Relaxed surfaces of BaCs2I4 (R-3)

Miller indices refer to the conventional cell with roughly a = 15.2 Å, c = 17.4 Å. A slab's termination, or an adsorbate's site, needn't be the most stable one. Unless it was free, the lattice is the bulk crystal's, which may come from another functional.

A (10-11) slab (3 Ba, 6 Cs and 12 I atoms), relaxed in r2SCAN with the first 10 atoms held:
21
Lattice="10.4288 0 0 -0.3165 10.424 0 0 0 27.1253" pbc="T T F"
I 6.238 10.149 11.461
I 0.217 2.616 12.051
Ba 9.479 9.771 12.399
I 8.629 6.503 12.746
I 2.292 9.394 13.336
Cs 6.888 3.183 13.958
I 3.348 4.994 14.319
Cs 5.558 8.125 15.138
Ba 1.957 2.017 15.153
I 9.32 0.183 15.655
I 4.003 7.997 8.231
I 9.933 8.64 9.168
Cs 3.297 0.851 9.799
Ba 6.82 7.176 9.764
I 5.404 4.151 10.344
Cs 1.964 6.012 10.88
Cs 0.349 6.741 16.162
I 4.884 1.045 16.583
I 7.353 5.544 17.056
I 0.942 3.446 18.009
Cs 7.862 2.292 18.622
